Relaxed structures from a DFT study of the coincidence interface of NiAl(110) with N-terminated wurtzite AlN(000-1)

They can include metastable forms and reference structures, such as a clean host or a free molecule. Learned potentials proposed many of the starting structures, and made any amorphous part.

A periodic cell (Al98N44Ni54), relaxed in r2SCAN with the first 38 atoms held:
196
Lattice="0 8.0993 0 -11.4542 0 0 0.1889 -0.3385 24.4539" pbc="T T T"
Ni -6.597 8.049 1.074
Ni -9.502 3.937 1.153
Ni -3.758 8.055 1.189
Al -8.057 1.951 1.333
Al -5.173 1.978 1.309
Al -2.333 1.968 1.348
Ni -6.667 3.988 1.299
Ni -0.919 3.974 1.28
Ni -9.434 8.006 1.331
Al -10.942 1.941 1.362
Ni -3.819 4.003 1.351
Al -10.909 6.014 1.415
Al -8.055 6.006 1.37
Al -5.213 5.997 1.383
Al -2.33 6.007 1.429
Ni -0.866 8.038 1.365
N -7.737 2.589 22.646
N -10.871 3.323 22.625
N -3.589 7.029 22.637
N -6.723 7.764 22.622
N -9.821 0.411 22.699
N -1.492 1.144 22.728
N -4.626 1.876 22.7
N -2.55 4.085 22.667
N -5.661 4.83 22.693
N -8.753 5.549 22.69
N -0.423 6.28 22.674
Al -6.376 1.395 23.237
Al -10.5 5.043 23.24
Al -2.197 5.853 23.168
Al -5.343 6.617 23.239
Al -3.248 0.661 23.294
Al -9.485 2.189 23.27
Al -1.157 2.929 23.319
Al -7.391 4.315 23.334
Al -8.442 7.317 23.338
Al -0.101 -0.074 23.369
Al -4.289 3.639 23.361
Ni -9.479 1.931 3.348
Ni -6.622 1.979 3.348
Al -10.915 3.974 3.305
Al -8.076 3.975 3.307
Al -5.213 3.988 3.349
Al -2.339 3.987 3.338
Al -10.91 8.028 3.348
Al -8.023 8.031 3.305
Al -5.211 8.044 3.263
Al -2.364 8.039 3.313
Ni -0.917 1.95 3.375
Ni -3.784 1.98 3.376
Ni -9.463 6.006 3.408
Ni -6.634 5.994 3.416
Ni -3.796 6.016 3.382
Ni -0.894 6.01 3.385
Ni -6.612 -0.063 5.333
Ni -3.776 -0.064 5.34
Ni -9.501 3.982 5.337
Ni -9.491 -0.066 5.37
Ni -0.927 -0.065 5.354
Al -10.941 1.96 5.354
Al -8.059 1.958 5.352
Al -5.188 1.961 5.359
Al -2.348 1.961 5.373
Ni -6.627 3.988 5.389
Ni -3.763 3.986 5.402
Ni -0.917 3.979 5.36
Al -10.936 6.006 5.394
Al -8.062 6.009 5.408
Al -5.192 6.011 5.402
Al -2.34 6.009 5.393
Ni -9.53 1.95 7.324
Ni -6.596 1.957 7.322
Al -10.952 -0.064 7.378
Al -8.051 -0.075 7.369
Al -5.181 -0.071 7.393
Al -2.354 -0.064 7.408
Ni -3.755 1.971 7.394
Ni -0.941 1.961 7.375
Al -10.955 3.989 7.391
Al -8.084 3.988 7.372
Al -5.191 3.987 7.421
Ni -9.536 6.018 7.423
Ni -6.612 5.987 7.416
Ni -3.749 5.999 7.423
Ni -0.922 6.025 7.432
Al -2.326 3.991 7.452
Al -8.055 1.959 9.254
Ni -9.532 -0.071 9.368
Ni -6.608 -0.082 9.394
Ni -0.899 -0.054 9.413
Al -10.97 1.986 9.374
Al -5.209 1.974 9.403
Ni -9.505 3.972 9.369
Ni -6.677 4.008 9.413
Al -8.085 6.022 9.4
Ni -3.757 -0.044 9.47
Al -2.349 1.965 9.475
Ni -3.788 3.993 9.488
Ni -0.9 3.981 9.524
Al -10.93 5.967 9.49
Al -5.194 6.021 9.454
Al -2.328 6.009 9.489
Ni -9.452 1.941 11.168
Al -8.065 0.059 11.332
Ni -6.765 2.071 11.288
Al -10.852 -0.054 11.441
Al -5.272 -0.023 11.448
Al -5.323 4.044 11.442
Al -2.25 -0.069 11.452
Ni -0.82 1.913 11.494
Ni -3.899 1.969 11.529
Ni -10.807 3.934 11.5
Al -8.256 4.003 11.477
Al -2.375 3.951 11.492
Ni -9.455 6.119 11.502
Ni -6.728 6.101 11.463
Ni -0.83 5.949 11.565
Ni -3.765 6.04 11.553
Ni -3.7 -0.048 13.278
Al -10.342 2.196 13.277
Ni -0.936 3.633 13.337
Ni -6.842 4.354 13.347
Ni -0.694 -0.056 13.366
Al -5.767 1.951 13.369
Ni -4.008 3.847 13.387
Al -10.758 5.421 13.375
Al -5.22 6.133 13.433
Al -8.098 6.494 13.392
Al -2.266 5.924 13.488
Al -2.457 1.899 13.567
N -6.29 1.461 15.141
N -9.571 2.163 15.053
N -8.384 7.257 15.113
N -3.19 0.767 15.186
N -1.215 2.91 15.249
N -0.125 -0.042 15.264
N -7.399 4.383 15.255
N -10.528 5.175 15.251
N -5.302 6.578 15.283
N -4.256 3.664 15.351
N -2.193 5.884 15.371
Al -9.816 0.38 15.679
Al -7.771 2.618 15.651
Al -6.666 7.8 15.74
Al -10.901 3.385 15.769
Al -5.66 4.804 15.849
Al -8.764 5.537 15.848
Al -3.561 7.093 15.823
Al -1.428 1.134 15.877
Al -4.58 1.918 15.861
Al -2.539 4.121 15.864
Al -0.451 6.345 15.874
N -9.8 0.39 17.62
N -7.748 2.594 17.613
N -1.481 1.141 17.745
N -4.605 1.87 17.735
N -10.855 3.347 17.676
N -5.656 4.817 17.74
N -8.773 5.552 17.719
N -3.572 7.058 17.728
N -6.7 7.777 17.655
N -2.521 4.091 17.764
N -0.434 6.294 17.76
Al -9.474 2.141 18.237
Al -0.081 -0.042 18.296
Al -3.228 0.7 18.331
Al -6.371 1.429 18.258
Al -1.145 2.904 18.306
Al -4.274 3.639 18.309
Al -7.401 4.344 18.269
Al -10.514 5.099 18.301
Al -2.192 5.855 18.308
Al -5.328 6.586 18.273
Al -8.439 7.32 18.265
N -9.484 2.168 20.146
N -0.104 -0.016 20.198
N -3.235 0.726 20.219
N -6.366 1.45 20.163
N -1.156 2.916 20.195
N -4.289 3.657 20.203
N -7.407 4.379 20.175
N -10.514 5.12 20.195
N -2.196 5.873 20.21
N -5.335 6.604 20.174
N -8.457 7.336 20.165
Al -7.747 2.626 20.748
Al -10.862 3.355 20.744
Al -3.589 7.06 20.747
Al -6.715 7.79 20.735
Al -9.819 0.426 20.791
Al -1.484 1.166 20.812
Al -4.626 1.907 20.786
Al -2.542 4.101 20.77
Al -5.666 4.843 20.779
Al -8.766 5.577 20.776
Al -0.434 6.319 20.767

A periodic cell (Al98N44Ni54), relaxed in r2SCAN with the first 38 atoms held:
196
Lattice="0 8.0993 0 -11.4542 0 0 0.1889 -0.3385 24.4539" pbc="T T T"
Ni -6.597 8.049 1.074
Ni -9.502 3.937 1.153
Ni -3.758 8.055 1.189
Al -8.057 1.951 1.333
Al -5.173 1.978 1.309
Al -2.333 1.968 1.348
Ni -6.667 3.988 1.299
Ni -0.919 3.974 1.28
Ni -9.434 8.006 1.331
Al -10.942 1.941 1.362
Ni -3.819 4.003 1.351
Al -10.909 6.014 1.415
Al -8.055 6.006 1.37
Al -5.213 5.997 1.383
Al -2.33 6.007 1.429
Ni -0.866 8.038 1.365
N -7.737 2.589 22.646
N -10.871 3.323 22.625
N -3.589 7.029 22.637
N -6.723 7.764 22.622
N -9.821 0.411 22.699
N -1.492 1.144 22.728
N -4.626 1.876 22.7
N -2.55 4.085 22.667
N -5.661 4.83 22.693
N -8.753 5.549 22.69
N -0.423 6.28 22.674
Al -6.376 1.395 23.237
Al -10.5 5.043 23.24
Al -2.197 5.853 23.168
Al -5.343 6.617 23.239
Al -3.248 0.661 23.294
Al -9.485 2.189 23.27
Al -1.157 2.929 23.319
Al -7.391 4.315 23.334
Al -8.442 7.317 23.338
Al -0.101 -0.074 23.369
Al -4.289 3.639 23.361
Ni -6.619 1.981 3.344
Al -10.911 3.976 3.305
Al -8.074 3.978 3.308
Al -5.212 3.991 3.343
Al -2.336 3.991 3.334
Al -8.02 8.034 3.304
Al -5.207 8.047 3.264
Al -2.36 8.042 3.319
Ni -9.476 1.932 3.354
Ni -3.782 1.984 3.375
Ni -0.915 1.953 3.38
Ni -9.461 6.009 3.409
Ni -6.633 5.998 3.413
Ni -3.794 6.021 3.38
Ni -0.892 6.014 3.385
Al -10.91 8.032 3.353
Ni -6.609 -0.054 5.331
Ni -3.773 -0.052 5.347
Ni -9.495 3.993 5.34
Ni -9.481 -0.056 5.374
Ni -0.925 -0.055 5.377
Al -10.935 1.969 5.357
Al -8.049 1.968 5.354
Al -5.185 1.969 5.362
Al -2.349 1.97 5.376
Ni -6.617 3.996 5.382
Ni -3.766 3.997 5.38
Ni -0.914 3.99 5.352
Al -10.931 6.018 5.392
Al -8.05 6.02 5.409
Al -5.189 6.024 5.402
Al -2.346 6.022 5.391
Ni -9.514 1.977 7.323
Ni -6.587 1.979 7.334
Al -8.037 -0.054 7.372
Al -5.175 -0.052 7.398
Al -10.936 -0.046 7.386
Al -2.361 -0.046 7.434
Ni -3.757 1.985 7.404
Ni -0.937 1.977 7.376
Al -10.947 4.009 7.387
Al -8.066 4.008 7.371
Al -5.182 4.001 7.415
Al -2.337 4.008 7.419
Ni -9.516 6.036 7.408
Ni -6.59 6.005 7.428
Ni -3.761 6.02 7.438
Ni -0.932 6.048 7.409
Al -8.044 1.994 9.268
Ni -9.482 -0.045 9.392
Ni -6.603 -0.048 9.378
Ni -0.891 -0.027 9.424
Al -10.949 1.98 9.359
Al -5.194 1.96 9.438
Ni -9.494 4.012 9.386
Ni -6.627 4.032 9.401
Al -10.935 6.027 9.43
Al -8.073 6.039 9.391
Ni -3.776 -0.032 9.525
Al -2.341 1.977 9.474
Ni -3.785 4.013 9.468
Ni -0.933 4.001 9.456
Al -2.324 6.032 9.479
Al -5.191 6.077 9.514
Ni -9.427 1.972 11.21
Ni -6.724 2.1 11.278
Al -10.807 -0.06 11.434
Al -7.955 0.077 11.358
Al -10.885 3.942 11.387
Al -8.129 4.004 11.449
Ni -6.76 6.06 11.446
Al -2.249 -0.059 11.458
Ni -0.806 1.894 11.516
Ni -3.856 1.959 11.519
Al -2.391 3.956 11.484
Al -5.29 4.053 11.457
Ni -9.468 6.059 11.48
Ni -3.72 6.063 11.548
Ni -5.335 -0.041 11.552
Ni -0.824 5.961 11.556
Ni -3.639 0.036 13.302
Al -5.723 1.614 13.297
Al -10.381 2.01 13.326
Ni -0.861 3.744 13.294
Ni -0.644 -0.083 13.368
Ni -3.993 3.867 13.382
Ni -6.809 4.399 13.372
Al -10.802 5.66 13.435
Al -5.235 6.285 13.376
Al -8.111 6.454 13.386
Al -2.279 5.932 13.494
Al -2.375 1.975 13.581
N -6.301 1.433 15.116
N -9.581 2.135 15.071
N -8.393 7.24 15.114
N -3.188 0.764 15.203
N -1.226 2.893 15.207
N -7.404 4.372 15.247
N -0.124 -0.052 15.285
N -4.26 3.66 15.331
N -10.547 5.184 15.267
N -5.308 6.583 15.267
N -2.203 5.881 15.379
Al -7.768 2.602 15.632
Al -9.814 0.358 15.711
Al -10.907 3.382 15.749
Al -6.677 7.784 15.748
Al -4.593 1.918 15.837
Al -5.657 4.809 15.822
Al -3.573 7.093 15.824
Al -1.436 1.123 15.885
Al -2.549 4.116 15.857
Al -8.769 5.522 15.852
Al -0.472 6.341 15.906
N -9.804 0.378 17.638
N -7.75 2.585 17.601
N -1.484 1.137 17.749
N -4.614 1.866 17.72
N -10.864 3.342 17.662
N -5.658 4.814 17.724
N -8.777 5.542 17.721
N -3.579 7.053 17.73
N -6.708 7.768 17.659
N -2.523 4.083 17.757
N -0.444 6.291 17.78
Al -9.477 2.139 18.231
Al -0.087 -0.045 18.309
Al -3.238 0.698 18.326
Al -6.375 1.423 18.254
Al -1.149 2.9 18.307
Al -4.281 3.633 18.298
Al -7.399 4.335 18.26
Al -10.519 5.09 18.301
Al -2.203 5.848 18.313
Al -5.333 6.578 18.272
Al -8.442 7.309 18.274
N -9.486 2.166 20.142
N -0.108 -0.018 20.205
N -3.239 0.725 20.215
N -6.369 1.446 20.16
N -1.158 2.914 20.194
N -4.292 3.654 20.196
N -7.407 4.374 20.17
N -10.516 5.115 20.195
N -2.201 5.869 20.213
N -5.338 6.6 20.174
N -8.459 7.331 20.17
Al -7.748 2.623 20.747
Al -10.863 3.352 20.745
Al -3.593 7.059 20.747
Al -6.717 7.787 20.735
Al -9.82 0.424 20.792
Al -1.489 1.165 20.814
Al -4.629 1.905 20.785
Al -2.547 4.098 20.771
Al -5.668 4.839 20.778
Al -8.766 5.571 20.777
Al -0.437 6.315 20.767

A periodic cell (Al98N44Ni54), relaxed in r2SCAN with the first 38 atoms held:
196
Lattice="0 8.0993 0 -11.4542 0 0 0.1889 -0.3385 24.4539" pbc="T T T"
Ni -6.597 8.049 1.074
Ni -9.502 3.937 1.153
Ni -3.758 8.055 1.189
Al -8.057 1.951 1.333
Al -5.173 1.978 1.309
Al -2.333 1.968 1.348
Ni -6.667 3.988 1.299
Ni -0.919 3.974 1.28
Ni -9.434 8.006 1.331
Al -10.942 1.941 1.362
Ni -3.819 4.003 1.351
Al -10.909 6.014 1.415
Al -8.055 6.006 1.37
Al -5.213 5.997 1.383
Al -2.33 6.007 1.429
Ni -0.866 8.038 1.365
N -7.737 2.589 22.646
N -10.871 3.323 22.625
N -3.589 7.029 22.637
N -6.723 7.764 22.622
N -9.821 0.411 22.699
N -1.492 1.144 22.728
N -4.626 1.876 22.7
N -2.55 4.085 22.667
N -5.661 4.83 22.693
N -8.753 5.549 22.69
N -0.423 6.28 22.674
Al -6.376 1.395 23.237
Al -10.5 5.043 23.24
Al -2.197 5.853 23.168
Al -5.343 6.617 23.239
Al -3.248 0.661 23.294
Al -9.485 2.189 23.27
Al -1.157 2.929 23.319
Al -7.391 4.315 23.334
Al -8.442 7.317 23.338
Al -0.101 -0.074 23.369
Al -4.289 3.639 23.361
Ni -9.479 1.926 3.349
Ni -6.621 1.974 3.344
Al -10.913 3.97 3.305
Al -8.076 3.972 3.31
Al -5.215 3.985 3.344
Al -2.338 3.985 3.334
Al -10.913 8.026 3.349
Al -8.022 8.029 3.303
Al -5.208 8.042 3.264
Al -2.363 8.037 3.319
Ni -0.916 1.947 3.379
Ni -3.785 1.978 3.377
Ni -9.464 6.001 3.406
Ni -6.633 5.993 3.411
Ni -3.797 6.015 3.381
Ni -0.894 6.008 3.384
Ni -6.612 -0.065 5.329
Ni -9.502 3.982 5.345
Ni -9.49 -0.071 5.36
Ni -3.776 -0.066 5.352
Ni -0.927 -0.071 5.374
Al -10.94 1.956 5.358
Al -8.058 1.956 5.353
Al -5.19 1.957 5.362
Al -2.348 1.956 5.373
Ni -6.624 3.985 5.384
Ni -3.767 3.983 5.385
Ni -0.917 3.976 5.351
Al -10.934 6.003 5.394
Al -8.057 6.005 5.402
Al -5.196 6.009 5.403
Al -2.345 6.007 5.387
Ni -9.528 1.96 7.329
Ni -6.596 1.958 7.334
Al -10.95 -0.069 7.379
Al -8.051 -0.074 7.354
Al -5.182 -0.076 7.401
Al -2.352 -0.069 7.438
Ni -3.751 1.958 7.395
Ni -0.945 1.958 7.38
Al -10.956 3.988 7.392
Al -8.077 3.983 7.373
Al -5.184 3.982 7.41
Al -2.342 3.984 7.423
Ni -9.513 6.011 7.414
Ni -6.619 5.986 7.426
Ni -3.752 6.002 7.42
Ni -0.936 6.023 7.412
Ni -9.529 -0.068 9.332
Al -8.063 1.924 9.269
Ni -6.607 -0.083 9.366
Al -10.957 1.955 9.366
Al -5.201 1.957 9.402
Ni -9.491 3.989 9.39
Ni -6.656 3.988 9.388
Al -10.941 5.987 9.435
Al -8.081 6.053 9.433
Ni -3.775 -0.066 9.522
Ni -0.872 -0.069 9.464
Al -2.347 1.935 9.492
Ni -3.78 3.972 9.48
Ni -0.948 3.966 9.464
Al -5.195 6.005 9.457
Al -2.334 6.002 9.488
Ni -9.423 1.934 11.212
Ni -8.081 -0.025 11.33
Ni -6.764 1.986 11.261
Al -10.893 3.884 11.394
Al -8.125 3.934 11.431
Al -5.335 3.999 11.447
Al -10.687 -0.126 11.473
Al -5.386 -0.053 11.48
Al -2.242 -0.104 11.48
Ni -0.781 1.826 11.53
Ni -3.929 1.93 11.544
Al -2.397 3.914 11.492
Ni -9.468 5.919 11.475
Ni -6.717 6.017 11.452
Ni -0.818 5.923 11.559
Ni -3.784 6.022 11.552
Ni -3.72 -0.056 13.272
Al -10.372 1.989 13.338
Ni -0.891 3.672 13.312
Al -8.156 6.819 13.265
Ni -0.61 -0.113 13.36
Al -5.803 1.969 13.364
Ni -4.013 3.829 13.384
Ni -6.906 4.43 13.377
Al -10.788 5.591 13.431
Al -5.23 6.118 13.439
Al -2.277 5.91 13.485
Al -2.434 1.899 13.558
N -6.291 1.468 15.138
N -9.576 2.148 15.081
N -8.391 7.295 15.101
N -3.181 0.769 15.177
N -1.207 2.906 15.23
N -0.119 -0.04 15.282
N -4.249 3.665 15.349
N -7.393 4.372 15.267
N -10.534 5.191 15.263
N -5.303 6.58 15.283
N -2.193 5.883 15.371
Al -9.815 0.38 15.727
Al -7.773 2.616 15.665
Al -6.665 7.806 15.738
Al -10.894 3.394 15.759
Al -5.658 4.8 15.849
Al -8.746 5.554 15.798
Al -3.56 7.094 15.819
Al -1.428 1.138 15.882
Al -4.576 1.92 15.851
Al -2.534 4.119 15.861
Al -0.46 6.348 15.894
N -9.803 0.389 17.646
N -7.749 2.592 17.62
N -1.48 1.144 17.748
N -4.604 1.869 17.729
N -10.855 3.351 17.671
N -5.652 4.818 17.74
N -8.769 5.56 17.692
N -3.57 7.06 17.726
N -6.7 7.779 17.652
N -2.518 4.09 17.761
N -0.438 6.298 17.772
Al -9.475 2.147 18.244
Al -0.085 -0.04 18.309
Al -3.229 0.702 18.331
Al -6.369 1.43 18.259
Al -1.142 2.908 18.307
Al -4.273 3.638 18.306
Al -7.403 4.349 18.257
Al -10.506 5.103 18.291
Al -2.195 5.855 18.311
Al -5.326 6.587 18.27
Al -8.435 7.316 18.268
N -0.106 -0.015 20.206
N -3.235 0.727 20.218
N -6.365 1.45 20.163
N -9.484 2.17 20.15
N -1.155 2.918 20.196
N -4.289 3.657 20.201
N -7.407 4.381 20.169
N -10.511 5.121 20.19
N -2.197 5.873 20.212
N -5.334 6.605 20.172
N -8.455 7.335 20.167
Al -7.746 2.629 20.746
Al -10.861 3.358 20.744
Al -3.589 7.061 20.748
Al -6.714 7.791 20.735
Al -9.818 0.426 20.791
Al -1.485 1.168 20.815
Al -4.626 1.907 20.787
Al -2.543 4.101 20.771
Al -5.667 4.843 20.776
Al -8.764 5.577 20.777
Al -0.433 6.318 20.766

A periodic cell (Al98N44Ni54), relaxed in r2SCAN with the first 38 atoms held:
196
Lattice="0 8.0993 0 -11.4542 0 0 0.1889 -0.3385 24.4539" pbc="T T T"
Ni -6.597 8.049 1.074
Ni -9.502 3.937 1.153
Ni -3.758 8.055 1.189
Al -8.057 1.951 1.333
Al -5.173 1.978 1.309
Al -2.333 1.968 1.348
Ni -6.667 3.988 1.299
Ni -0.919 3.974 1.28
Ni -9.434 8.006 1.331
Al -10.942 1.941 1.362
Ni -3.819 4.003 1.351
Al -10.909 6.014 1.415
Al -8.055 6.006 1.37
Al -5.213 5.997 1.383
Al -2.33 6.007 1.429
Ni -0.866 8.038 1.365
N -7.737 2.589 22.646
N -10.871 3.323 22.625
N -3.589 7.029 22.637
N -6.723 7.764 22.622
N -9.821 0.411 22.699
N -1.492 1.144 22.728
N -4.626 1.876 22.7
N -2.55 4.085 22.667
N -5.661 4.83 22.693
N -8.753 5.549 22.69
N -0.423 6.28 22.674
Al -6.376 1.395 23.237
Al -10.5 5.043 23.24
Al -2.197 5.853 23.168
Al -5.343 6.617 23.239
Al -3.248 0.661 23.294
Al -9.485 2.189 23.27
Al -1.157 2.929 23.319
Al -7.391 4.315 23.334
Al -8.442 7.317 23.338
Al -0.101 -0.074 23.369
Al -4.289 3.639 23.361
Ni -6.621 1.978 3.342
Al -10.913 3.972 3.305
Al -8.078 3.973 3.306
Al -5.213 3.988 3.342
Al -2.335 3.986 3.333
Al -10.909 8.026 3.348
Al -8.021 8.03 3.305
Al -5.21 8.043 3.263
Al -2.363 8.038 3.315
Ni -9.478 1.928 3.35
Ni -0.916 1.948 3.377
Ni -3.784 1.98 3.371
Ni -9.462 6.003 3.408
Ni -6.634 5.995 3.414
Ni -3.797 6.017 3.381
Ni -0.893 6.008 3.385
Ni -6.61 -0.067 5.34
Ni -3.778 -0.064 5.338
Ni -9.498 3.979 5.346
Ni -9.485 -0.071 5.367
Ni -0.923 -0.072 5.362
Al -10.938 1.956 5.352
Al -8.054 1.953 5.35
Al -5.189 1.957 5.358
Al -2.348 1.957 5.368
Ni -6.625 3.983 5.372
Ni -3.764 3.984 5.38
Ni -0.916 3.976 5.359
Al -10.932 6.002 5.392
Al -8.054 6.006 5.409
Al -5.192 6.008 5.404
Al -2.349 6.007 5.391
Ni -9.526 1.949 7.32
Ni -6.594 1.945 7.327
Al -10.949 -0.07 7.377
Al -8.044 -0.081 7.371
Al -5.178 -0.078 7.4
Al -2.355 -0.072 7.408
Ni -3.751 1.953 7.39
Ni -0.939 1.958 7.369
Al -10.952 3.987 7.393
Al -8.076 3.983 7.362
Al -5.181 3.975 7.401
Al -2.343 3.983 7.43
Ni -9.519 6.015 7.415
Ni -6.595 5.983 7.435
Ni -3.764 5.994 7.442
Ni -0.935 6.02 7.407
Al -8.058 1.951 9.258
Ni -6.668 3.973 9.344
Ni -9.515 -0.071 9.365
Ni -6.582 -0.085 9.405
Ni -0.913 -0.049 9.418
Al -10.962 1.96 9.359
Al -5.183 1.991 9.411
Ni -9.495 3.992 9.396
Al -10.944 6.001 9.434
Al -8.068 6.023 9.406
Ni -3.765 -0.071 9.475
Al -2.35 1.954 9.479
Ni -3.777 3.976 9.479
Ni -0.938 3.977 9.473
Al -5.203 5.96 9.526
Al -2.329 6.006 9.484
Ni -9.437 1.97 11.203
Ni -6.709 2.039 11.247
Al -8.051 0.062 11.336
Al -10.831 -0.076 11.417
Al -10.879 3.928 11.394
Al -8.056 3.998 11.414
Ni -5.337 4.071 11.405
Al -2.254 -0.067 11.462
Al -5.252 -0.015 11.468
Ni -0.821 1.884 11.52
Ni -3.906 1.983 11.548
Al -2.434 3.954 11.491
Ni -9.463 6.036 11.486
Ni -6.725 6.143 11.506
Ni -0.826 5.946 11.563
Ni -3.743 6.064 11.564
Ni -3.66 -0.024 13.302
Al -10.388 2.012 13.326
Ni -0.88 3.734 13.288
Ni -0.636 -0.081 13.371
Al -5.771 2.031 13.352
Ni -4.066 3.855 13.374
Ni -6.799 4.369 13.362
Al -10.798 5.634 13.439
Al -5.198 6.127 13.421
Al -8.107 6.471 13.394
Al -2.271 5.927 13.496
Al -2.419 1.969 13.582
N -6.294 1.468 15.12
N -9.581 2.144 15.072
N -8.389 7.252 15.116
N -3.184 0.772 15.187
N -1.22 2.903 15.211
N -7.406 4.387 15.245
N -0.12 -0.045 15.283
N -4.25 3.663 15.346
N -10.541 5.191 15.275
N -5.299 6.584 15.274
N -2.196 5.883 15.381
Al -7.775 2.618 15.644
Al -9.81 0.367 15.713
Al -6.665 7.805 15.727
Al -4.584 1.917 15.85
Al -10.905 3.39 15.753
Al -5.658 4.808 15.839
Al -3.563 7.096 15.823
Al -1.431 1.133 15.88
Al -2.54 4.12 15.861
Al -8.766 5.537 15.856
Al -0.465 6.347 15.906
N -9.801 0.385 17.638
N -7.75 2.596 17.607
N -6.702 7.779 17.647
N -1.481 1.143 17.746
N -4.608 1.87 17.727
N -10.86 3.348 17.666
N -5.656 4.818 17.733
N -8.772 5.55 17.724
N -3.573 7.06 17.729
N -2.52 4.089 17.761
N -0.44 6.297 17.78
Al -9.476 2.145 18.235
Al -0.084 -0.039 18.31
Al -3.231 0.702 18.33
Al -6.372 1.429 18.254
Al -1.145 2.905 18.308
Al -4.276 3.638 18.304
Al -7.399 4.343 18.269
Al -10.515 5.097 18.303
Al -2.199 5.854 18.314
Al -5.33 6.587 18.269
Al -8.435 7.318 18.271
N -9.484 2.17 20.145
N -0.106 -0.014 20.205
N -3.236 0.727 20.218
N -6.367 1.449 20.159
N -1.156 2.917 20.195
N -4.29 3.657 20.199
N -7.406 4.378 20.174
N -10.514 5.119 20.196
N -2.199 5.873 20.213
N -5.337 6.604 20.171
N -8.456 7.336 20.169
Al -7.747 2.626 20.748
Al -10.862 3.355 20.746
Al -3.591 7.061 20.748
Al -6.715 7.791 20.736
Al -9.818 0.427 20.792
Al -1.486 1.168 20.815
Al -4.627 1.907 20.786
Al -2.544 4.101 20.772
Al -5.666 4.843 20.779
Al -8.765 5.576 20.778
Al -0.435 6.319 20.768
